Relaxed structures: SrTiPd6

One point defect at a time was put into SrTiPd6: Sr vacancy; Pd vacancy (next to 8 Pd and 4 Sr). The perfect cell has 32 atoms. Its lattice was held, and the atoms relaxed.

SrTiPd6 (P4/mmm), relaxed in r2SCAN:
{"group": "P4/mmm", "cell": {"a": 4.063, "c": 8.073}, "sites": [["Pd", "1c", 0.5, 0.5, 0], ["Pd", "1d", 0.5, 0.5, 0.5], ["Pd", "4i", 0, 0.5, 0.279], ["Sr", "1a", 0, 0, 0], ["Ti", "1b", 0, 0, 0.5]]}

SrTiPd6 (P4/mmm), relaxed in PBEsol:
{"group": "P4/mmm", "cell": {"a": 4.024, "c": 7.985}, "sites": [["Pd", "1c", 0.5, 0.5, 0], ["Pd", "1d", 0.5, 0.5, 0.5], ["Pd", "4i", 0, 0.5, 0.2767], ["Sr", "1a", 0, 0, 0], ["Ti", "1b", 0, 0, 0.5]]}

A neutral Sr vacancy in SrTiPd6 (P4/mmm), 32-atom cell, relaxed in r2SCAN:
{"group": "I4/mmm", "cell": {"a": 8.125, "c": 16.145}, "sites": [["Pd", "8f", 0.25, 0.25, 0.25], ["Pd", "8h", 0.2171, 0.2171, 0], ["Pd", "16n", 0, 0.2437, 0.1379], ["Pd", "16n", 0, 0.2502, 0.3601], ["Sr", "2b", 0, 0, 0.5], ["Sr", "4c", 0, 0.5, 0], ["Ti", "4d", 0, 0.5, 0.25], ["Ti", "4e", 0, 0, 0.2486]]}

A neutral Sr vacancy in SrTiPd6 (P4/mmm), 32-atom cell, relaxed in PBEsol:
{"group": "I4/mmm", "cell": {"a": 8.049, "c": 15.969}, "sites": [["Pd", "8f", 0.25, 0.25, 0.25], ["Pd", "8h", 0.2196, 0.2196, 0], ["Pd", "16n", 0, 0.2436, 0.1368], ["Pd", "16n", 0, 0.2505, 0.3616], ["Sr", "2b", 0, 0, 0.5], ["Sr", "4c", 0, 0.5, 0], ["Ti", "4d", 0, 0.5, 0.25], ["Ti", "4e", 0, 0, 0.2494]]}

A neutral Pd vacancy (next to 8 Pd and 4 Sr) in SrTiPd6 (P4/mmm), 32-atom cell, relaxed in r2SCAN:
{"group": "I4/mmm", "cell": {"a": 8.125, "c": 16.145}, "sites": [["Pd", "2a", 0, 0, 0], ["Pd", "4c", 0, 0.5, 0], ["Pd", "4d", 0, 0.5, 0.25], ["Pd", "4e", 0, 0, 0.2487], ["Pd", "16n", 0, 0.2503, 0.1375], ["Pd", "16n", 0, 0.2512, 0.3579], ["Sr", "8h", 0.2389, 0.2389, 0.5], ["Ti", "8f", 0.25, 0.25, 0.25]]}

A neutral Pd vacancy (next to 8 Pd and 4 Sr) in SrTiPd6 (P4/mmm), 32-atom cell, relaxed in PBEsol:
{"group": "I4/mmm", "cell": {"a": 8.049, "c": 15.969}, "sites": [["Pd", "2a", 0, 0, 0], ["Pd", "4c", 0, 0.5, 0], ["Pd", "4d", 0, 0.5, 0.25], ["Pd", "4e", 0, 0, 0.248], ["Pd", "16n", 0, 0.2507, 0.136], ["Pd", "16n", 0, 0.2508, 0.3585], ["Sr", "8h", 0.2376, 0.2376, 0.5], ["Ti", "8f", 0.25, 0.25, 0.25]]}
